Relaxed structures from a DFT study of Mg in place of Hf at the 180° domain wall on (010) in polar orthorhombic (Pca21) HfO2

They can include metastable forms and reference structures, such as a clean host or a free molecule. Learned potentials proposed many of the starting structures, and made any amorphous part.

The defect with the wall at one place (Hf55MgO112, charge -2), relaxed in r2SCAN+rVV10:
168
Lattice="5.0433 5.2312 0 -5.0433 5.2312 0 0.0001 0.0002 35.0619" pbc="T T T"
O -1.297 1.374 0.238
O -3.819 6.472 0.238
O 1.224 6.473 0.238
O -1.297 6.605 0.237
Hf 0.009 2.793 1.136
Hf -2.513 5.053 1.136
Hf 2.531 5.053 1.136
Hf 0.009 8.025 1.136
O -3.162 3.286 2.123
O 1.881 3.285 2.123
O -0.64 4.561 2.122
O -0.64 9.793 2.123
O -0.621 1.95 2.889
O -3.142 5.897 2.889
O 1.901 5.898 2.889
O -0.621 7.181 2.889
Hf 0.036 0.176 3.833
Hf 0.036 5.407 3.832
Hf -2.485 7.672 3.833
Hf 2.558 7.672 3.833
O -1.229 3.85 4.796
O -3.751 3.999 4.796
O 1.292 3.999 4.796
O -1.229 9.081 4.796
O 1.297 1.384 5.219
O -1.225 6.464 5.219
O 3.818 6.465 5.219
O 1.297 6.615 5.219
Hf 0.034 2.791 6.167
Hf -2.487 5.058 6.167
Hf 2.556 5.058 6.167
Hf 0.034 8.022 6.167
O -3.146 3.286 7.125
O 1.897 3.286 7.125
O -0.625 4.564 7.125
O -0.625 9.795 7.125
O -0.639 1.95 7.892
O -3.16 5.9 7.892
O 1.883 5.9 7.892
O -0.639 7.182 7.892
Hf 0.008 0.181 8.863
Hf 0.008 5.412 8.863
Hf -2.514 7.67 8.863
Hf 2.529 7.67 8.863
O 1.224 3.862 9.776
O -1.297 3.99 9.776
O 3.746 3.99 9.776
O 1.224 9.093 9.776
O 1.257 1.368 10.227
O -1.264 6.484 10.227
O 3.779 6.484 10.227
O 1.257 6.599 10.227
Hf -0.041 2.797 11.179
Hf -2.563 5.054 11.18
Hf 2.481 5.054 11.179
Hf -0.041 8.029 11.179
O -1.914 3.283 12.113
O 3.129 3.282 12.113
O 0.608 4.57 12.113
O 0.607 9.802 12.114
O 0.61 1.943 12.877
O -1.91 5.911 12.876
O 3.132 5.91 12.877
O 0.612 7.173 12.876
Hf -0.053 0.173 13.877
Hf -0.052 5.406 13.874
Hf -2.574 7.68 13.876
Hf 2.47 7.679 13.876
O 1.194 3.844 14.795
O -1.328 4.011 14.792
O 3.714 4.011 14.793
O 1.194 9.073 14.791
O -1.297 1.392 15.207
O -3.818 6.462 15.204
O 1.224 6.461 15.204
O -1.297 6.624 15.204
Hf -0.05 2.795 16.218
Hf -2.571 5.064 16.215
Hf 2.468 5.063 16.221
Hf -0.049 8.019 16.219
O -1.891 3.298 17.142
O 3.156 3.298 17.143
O 0.63 4.558 17.149
O 0.631 9.789 17.134
O 0.666 1.922 17.862
O -1.856 5.932 17.863
O 3.187 5.932 17.87
O 0.666 7.15 17.867
Hf -0.021 0.172 18.901
Hf -0.034 5.405 18.928
Hf -2.54 7.682 18.913
Hf 2.5 7.685 18.913
O 1.216 3.841 19.805
O -1.316 4.011 19.812
O 3.744 4.012 19.799
O 1.216 9.077 19.78
O -1.264 1.385 20.226
O -3.787 6.464 20.206
O 1.253 6.479 20.232
O -1.27 6.626 20.219
Hf 2.498 5.065 21.237
Hf -0.009 2.772 21.259
Hf -2.587 5.049 21.266
Hf -0.027 8.064 21.26
O 3.154 3.286 22.14
O -4.375 4.546 22.138
O 0.635 4.575 22.131
O -1.851 3.29 22.166
O 0.709 1.949 22.895
O -1.814 5.913 22.905
O 3.081 5.923 22.901
O 0.646 7.186 22.936
Mg -0.1 0.191 23.814
Hf 0.027 5.411 23.884
Hf -2.532 7.644 23.899
Hf 2.543 7.657 23.906
O 1.282 3.883 24.813
O -1.222 3.985 24.826
O 3.805 3.951 24.829
O 1.331 9.03 24.905
O -1.264 1.384 25.282
O 1.27 6.449 25.266
O -3.731 6.545 25.337
O -1.23 6.573 25.259
Hf -2.547 5.057 26.141
Hf 2.583 5.05 26.133
Hf 0.01 8.038 26.139
Hf 0.023 2.768 26.156
O -1.815 3.32 27.211
O -4.362 4.545 27.21
O 0.716 4.531 27.188
O -1.823 8.541 27.204
O -1.875 5.907 27.928
O 3.181 5.904 27.931
O 0.657 7.17 27.924
O 0.639 1.95 27.96
Hf -0.028 5.399 28.819
Hf -2.551 7.672 28.845
Hf 2.495 7.671 28.836
Hf -0.03 0.176 28.858
O 1.25 3.843 29.867
O -1.27 4.004 29.868
O 3.77 4.002 29.869
O 1.251 9.073 29.867
O -1.314 1.39 30.285
O -3.831 6.455 30.293
O 1.207 6.45 30.275
O -1.312 6.622 30.278
Hf -0.033 2.788 31.183
Hf -2.551 5.059 31.183
Hf 2.484 5.061 31.183
Hf -0.033 8.012 31.181
O -1.893 3.293 32.199
O 3.149 3.292 32.197
O 0.628 4.551 32.199
O 0.629 9.781 32.197
O 0.612 1.953 32.963
O -1.906 5.893 32.961
O 3.135 5.892 32.962
O 0.616 7.182 32.96
Hf -0.036 0.178 33.878
Hf -0.036 5.41 33.882
Hf -2.558 7.667 33.879
Hf 2.486 7.667 33.881
O -1.263 3.868 34.849
O -3.785 3.977 34.848
O 1.259 3.978 34.849
O -1.263 9.099 34.848

The defect with the wall at one place (Hf55MgO112, charge -2), relaxed in r2SCAN+rVV10:
168
Lattice="5.0433 5.2312 0 -5.0433 5.2312 0 0.0001 0.0002 35.0619" pbc="T T T"
O -1.197 1.366 0.218
O -3.718 6.483 0.218
O 1.325 6.483 0.218
O -1.197 6.598 0.218
Hf 0.102 2.796 1.17
Hf -2.42 5.053 1.17
Hf 2.624 5.053 1.17
Hf 0.102 8.028 1.17
O -3.068 3.281 2.103
O 1.975 3.281 2.104
O -0.547 4.569 2.104
O -0.546 9.801 2.104
O -0.55 1.941 2.868
O -3.072 5.909 2.868
O 1.971 5.91 2.867
O -0.551 7.172 2.867
Hf 0.113 0.172 3.868
Hf 0.112 5.405 3.865
Hf -2.41 7.678 3.867
Hf 2.634 7.679 3.867
O -1.133 3.843 4.785
O -3.653 4.009 4.784
O 1.389 4.01 4.782
O -1.133 9.072 4.781
O -1.165 1.23 5.195
O -1.164 6.46 5.195
O -3.686 6.622 5.198
O 1.357 6.623 5.195
Hf 0.111 2.793 6.209
Hf -2.407 5.062 6.212
Hf 2.631 5.063 6.206
Hf 0.11 8.018 6.21
O -3.096 3.297 7.134
O 1.951 3.297 7.133
O -0.57 4.556 7.14
O -0.57 9.788 7.125
O -0.605 1.92 7.853
O -3.126 5.931 7.86
O 1.917 5.932 7.854
O -0.606 7.149 7.858
Hf 0.082 0.171 8.892
Hf 0.095 5.404 8.92
Hf -2.44 7.684 8.904
Hf 2.601 7.681 8.904
O -1.154 3.839 9.796
O -3.683 4.012 9.791
O 1.378 4.011 9.804
O -1.154 9.075 9.772
O 1.325 1.385 10.217
O -1.192 6.478 10.224
O 3.849 6.463 10.196
O 1.331 6.626 10.21
Hf -2.436 5.064 11.23
Hf 0.072 2.771 11.25
Hf 2.65 5.048 11.258
Hf 0.089 8.063 11.251
O -3.094 3.285 12.132
O -0.576 4.573 12.124
O -0.609 9.775 12.131
O 1.911 3.29 12.158
O -0.649 1.948 12.885
O -3.023 5.922 12.89
O 1.875 5.913 12.896
O -0.586 7.184 12.927
Mg 0.161 0.191 13.805
Hf 0.035 5.41 13.875
Hf 2.594 7.643 13.89
Hf -2.481 7.655 13.897
O -3.743 3.95 14.821
O -1.22 3.881 14.805
O 1.284 3.983 14.817
O -1.268 9.029 14.896
O 1.292 6.573 15.25
O -1.25 1.311 15.326
O 1.326 1.383 15.273
O -1.208 6.448 15.256
Hf 0.039 2.766 16.146
Hf -2.522 5.049 16.124
Hf 2.609 5.056 16.131
Hf 0.052 8.038 16.131
O -3.158 3.308 17.195
O 1.878 3.318 17.202
O -0.653 4.53 17.179
O -0.618 9.776 17.201
O -0.578 1.948 17.95
O -3.119 5.902 17.922
O 1.936 5.905 17.919
O -0.597 7.169 17.915
Hf 0.092 0.175 18.85
Hf 0.09 5.398 18.81
Hf -2.433 7.671 18.827
Hf 2.612 7.671 18.837
O -1.189 3.843 19.858
O -3.708 4 19.86
O 1.33 4.003 19.859
O -1.189 9.073 19.857
O -1.151 1.224 20.284
O -1.145 6.45 20.267
O -3.668 6.62 20.277
O 1.374 6.621 20.27
Hf 0.094 2.787 21.174
Hf -2.423 5.06 21.174
Hf 2.611 5.057 21.174
Hf 0.093 8.011 21.173
O -3.088 3.291 22.188
O 1.954 3.292 22.19
O -0.566 4.55 22.191
O -0.567 9.78 22.188
O -0.55 1.952 22.955
O -3.073 5.891 22.954
O 1.968 5.892 22.953
O -0.554 7.181 22.951
Hf 0.098 0.177 23.869
Hf 0.097 5.409 23.873
Hf -2.425 7.666 23.872
Hf 2.62 7.666 23.871
O -3.719 3.867 24.839
O 1.324 3.867 24.84
O -1.197 3.977 24.84
O -1.197 9.207 24.839
O -1.163 1.239 25.291
O -1.163 6.472 25.291
O -3.685 6.604 25.291
O 1.358 6.604 25.29
Hf 0.052 2.792 26.189
Hf -2.47 5.052 26.19
Hf 2.574 5.052 26.189
Hf 0.052 8.024 26.189
O -1.821 3.284 27.175
O -4.342 4.561 27.175
O 0.701 4.561 27.175
O -1.82 8.516 27.175
O 0.682 1.949 27.942
O -1.84 5.896 27.942
O 3.203 5.896 27.942
O 0.682 7.18 27.942
Hf 0.025 0.175 28.886
Hf 0.025 5.406 28.885
Hf -2.497 7.671 28.886
Hf 2.546 7.671 28.886
O 1.29 3.849 29.849
O -1.231 3.998 29.849
O 3.812 3.998 29.849
O 1.29 9.08 29.849
O -1.236 1.383 30.272
O -3.757 6.464 30.272
O 1.286 6.464 30.272
O -1.236 6.614 30.272
Hf 0.027 2.79 31.22
Hf -2.495 5.057 31.22
Hf 2.548 5.057 31.22
Hf 0.027 8.021 31.22
O -1.836 3.285 32.178
O -4.358 4.563 32.178
O 0.685 4.563 32.178
O -1.836 8.516 32.178
O 0.7 1.95 32.945
O -1.822 5.899 32.945
O 3.221 5.899 32.945
O 0.7 7.181 32.945
Hf 0.053 0.18 33.916
Hf 0.053 5.411 33.916
Hf -2.468 7.669 33.916
Hf 2.575 7.669 33.916
O -1.164 3.861 34.829
O -3.685 3.989 34.828
O 1.358 3.989 34.829
O -1.164 9.092 34.829

The defect with the wall at one place (Hf55MgO112, charge -2), relaxed in r2SCAN+rVV10:
168
Lattice="5.0433 5.2312 0 -5.0433 5.2312 0 0.0001 0.0002 35.0619" pbc="T T T"
O -1.288 1.369 0.23
O -3.809 6.476 0.23
O 1.234 6.476 0.23
O -1.288 6.6 0.23
Hf 0.015 2.794 1.155
Hf -2.507 5.052 1.155
Hf 2.536 5.052 1.155
Hf 0.015 8.025 1.155
O -3.154 3.281 2.114
O 1.889 3.281 2.114
O -0.632 4.566 2.114
O -0.632 9.797 2.114
O -0.624 1.945 2.881
O -3.146 5.902 2.881
O 1.898 5.902 2.881
O -0.624 7.176 2.881
Hf 0.034 0.174 3.851
Hf 0.034 5.405 3.852
Hf -2.487 7.673 3.852
Hf 2.556 7.674 3.852
O -1.222 3.848 4.788
O -3.743 4 4.788
O 1.3 4 4.788
O -1.222 9.079 4.788
O 1.288 1.383 5.211
O -1.233 6.466 5.211
O 3.81 6.466 5.211
O 1.288 6.613 5.21
Hf 0.035 2.792 6.186
Hf -2.487 5.057 6.187
Hf 2.557 5.056 6.186
Hf 0.036 8.024 6.186
O -3.144 3.281 7.117
O 1.898 3.282 7.118
O -0.623 4.568 7.117
O -0.623 9.799 7.118
O -0.649 1.945 7.885
O -3.17 5.904 7.884
O 1.873 5.904 7.884
O -0.649 7.177 7.884
Hf 0 0.179 8.884
Hf 0.001 5.411 8.881
Hf -2.521 7.672 8.883
Hf 2.523 7.67 8.883
O 1.214 3.859 9.771
O -1.308 3.994 9.767
O 3.734 3.993 9.769
O 1.214 9.087 9.767
O 1.248 1.364 10.221
O -1.273 6.488 10.22
O 3.769 6.487 10.224
O 1.248 6.593 10.221
Hf -0.045 2.801 11.201
Hf -2.566 5.054 11.198
Hf 2.473 5.053 11.204
Hf -0.045 8.025 11.202
O -1.921 3.277 12.104
O 3.126 3.278 12.105
O 0.6 4.574 12.112
O 0.601 9.806 12.097
O 0.622 1.938 12.87
O -1.899 5.912 12.871
O 3.144 5.912 12.878
O 0.623 7.167 12.875
Hf -0.033 0.173 13.886
Hf -0.046 5.407 13.914
Hf -2.552 7.677 13.898
Hf 2.488 7.68 13.898
O 1.21 3.847 14.783
O -1.323 4.001 14.791
O 3.738 4.002 14.777
O 1.21 9.083 14.758
O -1.272 1.379 15.215
O -3.796 6.467 15.194
O 1.244 6.482 15.221
O -1.279 6.619 15.208
Hf -0.015 2.77 16.241
Hf -2.593 5.047 16.248
Hf 2.491 5.063 16.218
Hf -0.033 8.063 16.241
O -1.859 3.288 17.146
O 3.146 3.283 17.119
O -4.383 4.546 17.118
O 0.626 4.574 17.111
O 0.701 1.949 17.88
O -1.822 5.909 17.89
O 3.07 5.918 17.885
O 0.638 7.188 17.921
Mg -0.106 0.19 18.795
Hf 0.025 5.41 18.866
Hf -2.536 7.641 18.881
Hf 2.54 7.655 18.888
O 1.28 3.883 19.795
O 3.803 3.948 19.81
O -1.223 3.983 19.808
O 1.329 9.029 19.888
O 1.269 6.448 20.249
O -1.231 6.572 20.241
O -1.264 1.383 20.262
O -3.731 6.544 20.32
Hf 0.023 2.767 21.138
Hf 2.583 5.049 21.114
Hf -2.546 5.056 21.123
Hf 0.01 8.036 21.121
O -1.81 3.32 22.195
O -4.357 4.542 22.195
O 0.721 4.527 22.172
O -1.817 8.542 22.188
O 0.642 1.948 22.94
O -1.871 5.906 22.908
O 3.185 5.903 22.911
O 0.661 7.168 22.904
Hf -0.029 0.174 23.84
Hf -0.027 5.397 23.801
Hf -2.549 7.671 23.826
Hf 2.496 7.671 23.817
O 1.255 3.837 24.857
O -1.265 4.008 24.857
O 3.774 4.006 24.858
O 1.255 9.066 24.856
O -1.311 1.397 25.264
O -3.829 6.446 25.271
O 1.209 6.441 25.254
O -1.31 6.629 25.257
Hf -0.025 2.783 26.169
Hf -2.543 5.061 26.169
Hf 2.492 5.063 26.169
Hf -0.025 8.008 26.167
O -1.855 3.31 27.206
O 3.187 3.309 27.205
O 0.665 4.532 27.207
O 0.666 9.762 27.205
O 0.638 1.933 27.926
O -1.88 5.911 27.924
O 3.161 5.91 27.926
O 0.642 7.162 27.923
Hf -0.045 0.168 28.861
Hf -0.045 5.4 28.865
Hf -2.567 7.674 28.863
Hf 2.477 7.673 28.864
O 1.225 3.84 29.865
O -1.296 4.004 29.865
O 3.747 4.003 29.865
O 1.225 9.07 29.865
O -1.32 1.389 30.276
O -3.841 6.453 30.276
O 1.202 6.454 30.276
O -1.32 6.621 30.275
Hf -0.048 2.785 31.205
Hf -2.57 5.059 31.205
Hf 2.474 5.058 31.205
Hf -0.049 8.017 31.205
O -1.907 3.288 32.192
O 3.136 3.289 32.192
O 0.614 4.556 32.192
O 0.614 9.787 32.192
O 0.617 1.949 32.955
O -1.905 5.896 32.955
O 3.138 5.895 32.956
O 0.616 7.18 32.955
Hf -0.033 0.178 33.901
Hf -0.033 5.409 33.901
Hf -2.554 7.667 33.901
Hf 2.489 7.667 33.901
O -1.255 3.864 34.842
O -3.776 3.982 34.842
O 1.267 3.982 34.841
O -1.255 9.095 34.842

The defect with the wall at one place (Hf55MgO112, charge -2), relaxed in r2SCAN+rVV10:
168
Lattice="5.0433 5.2312 0 -5.0433 5.2312 0 0.0001 0.0002 35.0619" pbc="T T T"
O -1.279 1.369 0.23
O -3.801 6.476 0.23
O 1.242 6.476 0.23
O -1.279 6.6 0.23
Hf 0.024 2.794 1.154
Hf -2.497 5.052 1.155
Hf 2.546 5.052 1.155
Hf 0.024 8.025 1.154
O -3.145 3.282 2.116
O 1.898 3.282 2.116
O -0.624 4.564 2.116
O -0.624 9.795 2.116
O -0.612 1.943 2.879
O -3.133 5.903 2.88
O 1.91 5.903 2.88
O -0.612 7.175 2.88
Hf 0.051 0.172 3.85
Hf 0.051 5.403 3.85
Hf -2.47 7.674 3.85
Hf 2.573 7.674 3.85
O -1.203 3.841 4.795
O -3.724 4.005 4.795
O 1.319 4.005 4.795
O -1.203 9.073 4.795
O 1.306 1.389 5.207
O -1.216 6.458 5.207
O 3.828 6.458 5.207
O 1.306 6.62 5.207
Hf 0.051 2.787 6.19
Hf -2.47 5.06 6.19
Hf 2.574 5.06 6.19
Hf 0.052 8.018 6.19
O -3.15 3.296 7.143
O 1.891 3.297 7.144
O -0.629 4.55 7.143
O -0.629 9.781 7.143
O -0.646 1.923 7.866
O -3.167 5.924 7.866
O 1.877 5.924 7.867
O -0.645 7.154 7.866
Hf 0.042 0.169 8.886
Hf 0.043 5.399 8.884
Hf -2.479 7.679 8.885
Hf 2.565 7.678 8.886
O -1.198 3.837 9.803
O -3.721 4.009 9.8
O 1.322 4.011 9.803
O -1.201 9.069 9.802
O 1.292 1.387 10.213
O -1.229 6.46 10.214
O 3.814 6.461 10.217
O 1.292 6.616 10.217
Hf 0.052 2.794 11.228
Hf -2.47 5.054 11.225
Hf 2.57 5.058 11.23
Hf 0.05 8.021 11.225
O -3.13 3.274 12.126
O 1.913 3.278 12.13
O -0.612 4.569 12.139
O -0.61 9.8 12.129
O -0.653 1.937 12.895
O -3.175 5.913 12.886
O 1.872 5.906 12.906
O -0.649 7.166 12.894
Hf 0.007 0.178 13.914
Hf -0.004 5.408 13.938
Hf -2.51 7.668 13.921
Hf 2.528 7.673 13.919
O 1.217 3.852 14.781
O -1.312 3.989 14.788
O 3.745 3.992 14.774
O 1.22 9.09 14.753
O 1.25 1.357 15.227
O -1.281 6.487 15.24
O 3.774 6.487 15.248
O 1.247 6.606 15.254
Hf -0.025 2.773 16.247
Hf -2.59 5.04 16.245
Hf 2.478 5.055 16.222
Hf -0.038 8.073 16.244
O -1.901 3.269 17.128
O 3.11 3.266 17.102
O 0.584 4.591 17.091
O 0.625 9.797 17.095
O 0.653 1.968 17.91
O -1.865 5.893 17.913
O 3.012 5.899 17.91
O 0.593 7.206 17.943
Mg -0.13 0.19 18.793
Hf 0.009 5.416 18.869
Hf -2.555 7.639 18.886
Hf 2.521 7.655 18.895
O 1.265 3.892 19.793
O 3.787 3.943 19.806
O -1.237 3.979 19.804
O 1.314 9.038 19.884
O -1.242 6.569 20.246
O -1.275 1.38 20.265
O 1.256 6.456 20.256
O -3.739 6.553 20.331
Hf 0.01 2.77 21.137
Hf -2.557 5.057 21.123
Hf 2.571 5.05 21.114
Hf -0.003 8.039 21.122
O -1.825 3.321 22.193
O -4.371 4.545 22.193
O 0.707 4.53 22.171
O -1.83 8.543 22.187
O 0.629 1.952 22.943
O -1.883 5.906 22.91
O 3.172 5.904 22.912
O 0.649 7.172 22.907
Hf -0.038 0.177 23.84
Hf -0.035 5.4 23.802
Hf -2.558 7.672 23.827
Hf 2.487 7.671 23.818
O 1.248 3.84 24.856
O -1.272 4.008 24.856
O 3.767 4.006 24.858
O 1.248 9.069 24.855
O -1.318 1.398 25.264
O -3.835 6.448 25.272
O 1.202 6.443 25.254
O -1.316 6.63 25.257
Hf -0.031 2.784 26.168
Hf -2.548 5.062 26.169
Hf 2.486 5.065 26.169
Hf -0.03 8.009 26.167
O -1.859 3.311 27.206
O 3.183 3.311 27.205
O 0.661 4.533 27.207
O 0.663 9.763 27.205
O 0.636 1.935 27.926
O -1.882 5.912 27.924
O 3.159 5.91 27.926
O 0.64 7.163 27.922
Hf -0.046 0.17 28.861
Hf -0.046 5.402 28.865
Hf -2.568 7.675 28.863
Hf 2.476 7.674 28.864
O 1.226 3.841 29.865
O -1.295 4.004 29.865
O 3.748 4.004 29.864
O 1.226 9.071 29.864
O -1.319 1.39 30.276
O -3.841 6.454 30.275
O 1.203 6.455 30.276
O -1.319 6.622 30.275
Hf -0.046 2.785 31.204
Hf -2.568 5.059 31.205
Hf 2.476 5.059 31.205
Hf -0.046 8.017 31.205
O -1.903 3.29 32.192
O 3.14 3.29 32.192
O 0.618 4.556 32.192
O 0.618 9.787 32.192
O 0.622 1.95 32.955
O -1.9 5.896 32.955
O 3.143 5.896 32.955
O 0.622 7.181 32.955
Hf -0.026 0.179 33.901
Hf -0.026 5.41 33.901
Hf -2.548 7.667 33.901
Hf 2.496 7.667 33.901
O -1.247 3.863 34.842
O -3.768 3.982 34.842
O 1.275 3.982 34.842
O -1.247 9.095 34.842

The defect with the wall at one place (Hf55MgO112, charge -2), relaxed in r2SCAN+rVV10:
168
Lattice="5.0433 5.2312 0 -5.0433 5.2312 0 0.0001 0.0002 35.0619" pbc="T T T"
O -1.229 1.37 0.226
O -3.751 6.476 0.226
O 1.293 6.476 0.226
O -1.229 6.601 0.226
Hf 0.076 2.795 1.15
Hf 2.598 5.052 1.15
Hf 0.076 8.026 1.15
Hf -2.445 5.052 1.15
O -3.091 3.282 2.111
O 1.952 3.282 2.111
O -0.569 4.565 2.111
O -0.569 9.796 2.111
O -0.555 1.943 2.874
O -3.077 5.904 2.874
O 1.967 5.904 2.874
O -0.555 7.174 2.874
Hf 0.11 0.172 3.845
Hf 0.111 5.403 3.845
Hf -2.411 7.676 3.846
Hf 2.632 7.676 3.846
O -1.141 3.842 4.79
O -3.663 4.007 4.789
O 1.38 4.006 4.79
O -1.141 9.073 4.79
O -1.155 1.227 5.201
O -1.155 6.458 5.201
O -3.676 6.621 5.201
O 1.367 6.621 5.201
Hf 0.114 2.788 6.185
Hf -2.408 5.061 6.185
Hf 2.636 5.061 6.185
Hf 0.114 8.02 6.185
O -3.089 3.299 7.139
O 1.954 3.299 7.139
O -0.568 4.55 7.139
O -0.567 9.782 7.139
O -0.578 1.923 7.859
O -3.101 5.927 7.859
O 1.943 5.928 7.858
O -0.58 7.153 7.858
Hf 0.115 0.167 8.881
Hf 0.114 5.4 8.878
Hf -2.408 7.681 8.879
Hf 2.636 7.682 8.879
O -1.125 3.834 9.805
O -3.645 4.016 9.803
O 1.397 4.018 9.801
O -1.125 9.063 9.8
O -1.158 1.225 10.204
O -1.157 6.454 10.205
O -3.678 6.626 10.207
O 1.364 6.626 10.204
Hf 0.123 2.792 11.224
Hf -2.396 5.06 11.226
Hf 2.643 5.062 11.222
Hf 0.121 8.017 11.225
O -3.084 3.296 12.15
O 1.965 3.294 12.147
O -0.556 9.789 12.139
O -0.558 4.555 12.157
O -0.591 1.919 12.868
O -3.114 5.931 12.875
O 1.929 5.932 12.868
O -0.594 7.145 12.872
Hf 0.1 0.169 13.907
Hf 0.109 5.403 13.935
Hf -2.424 7.68 13.917
Hf 2.62 7.682 13.919
O -1.137 3.842 14.811
O -3.663 4.008 14.805
O 1.395 4.006 14.811
O -1.137 9.076 14.774
O -1.173 1.238 15.213
O -1.173 6.481 15.242
O -3.697 6.609 15.236
O 1.353 6.618 15.226
Hf 0.099 2.774 16.262
Hf 2.675 5.042 16.259
Hf -2.415 5.063 16.254
Hf 0.115 8.065 16.257
O -3.054 3.274 17.137
O 1.965 3.274 17.148
O -0.531 4.586 17.125
O -0.56 9.789 17.109
O -0.596 1.966 17.915
O -2.994 5.91 17.933
O 1.924 5.897 17.919
O -0.544 7.193 17.95
Mg 0.14 0.163 18.835
Hf 0.066 5.418 18.887
Hf 2.632 7.623 18.899
Hf -2.45 7.658 18.907
O 1.298 3.874 19.796
O -1.204 3.986 19.808
O 1.346 9.049 19.838
O -1.223 9.184 19.835
O -1.228 1.3 20.331
O -1.187 6.473 20.28
O -3.692 6.615 20.305
O 1.312 6.558 20.265
Hf 0.03 2.767 21.139
Hf -2.528 5.049 21.122
Hf 2.591 5.049 21.131
Hf 0.037 8.05 21.119
O -1.827 3.311 22.18
O 0.708 4.542 22.16
O -4.356 4.554 22.173
O -1.813 8.533 22.187
O 0.646 1.954 22.945
O -1.875 5.894 22.924
O 3.177 5.887 22.944
O 0.66 7.182 22.92
Hf -0.012 0.175 23.841
Hf -0.011 5.405 23.805
Hf -2.53 7.667 23.83
Hf 2.511 7.667 23.824
O 1.276 3.844 24.851
O -1.244 4.002 24.852
O 3.798 4 24.858
O 1.276 9.075 24.85
O -1.284 1.394 25.27
O -3.806 6.449 25.271
O 1.234 6.448 25.26
O -1.285 6.626 25.261
Hf 0.002 2.784 26.167
Hf -2.517 5.061 26.167
Hf 2.519 5.064 26.167
Hf 0.001 8.01 26.167
O -1.828 3.311 27.202
O -4.349 4.532 27.202
O 0.693 4.534 27.203
O -1.829 8.541 27.203
O 0.67 1.936 27.926
O -1.849 5.909 27.924
O 3.191 5.908 27.926
O 0.673 7.165 27.924
Hf -0.009 0.17 28.86
Hf -0.008 5.403 28.864
Hf -2.531 7.673 28.862
Hf 2.514 7.673 28.863
O 1.266 3.842 29.861
O -1.256 4.003 29.861
O 3.788 4.003 29.861
O 1.266 9.072 29.861
O -1.279 1.39 30.274
O -3.8 6.454 30.273
O 1.243 6.455 30.274
O -1.279 6.621 30.273
Hf -0.004 2.785 31.202
Hf -2.526 5.059 31.202
Hf 2.518 5.059 31.202
Hf -0.004 8.017 31.202
O -1.86 3.29 32.188
O -4.382 4.555 32.189
O 0.661 4.555 32.188
O -1.86 8.521 32.189
O 0.668 1.95 32.952
O -1.854 5.895 32.952
O 3.19 5.895 32.952
O 0.668 7.182 32.952
Hf 0.022 0.179 33.898
Hf 0.022 5.411 33.898
Hf -2.499 7.667 33.898
Hf 2.544 7.667 33.898
O -1.196 3.863 34.837
O -3.718 3.983 34.837
O 1.325 3.983 34.837
O -1.196 9.094 34.837
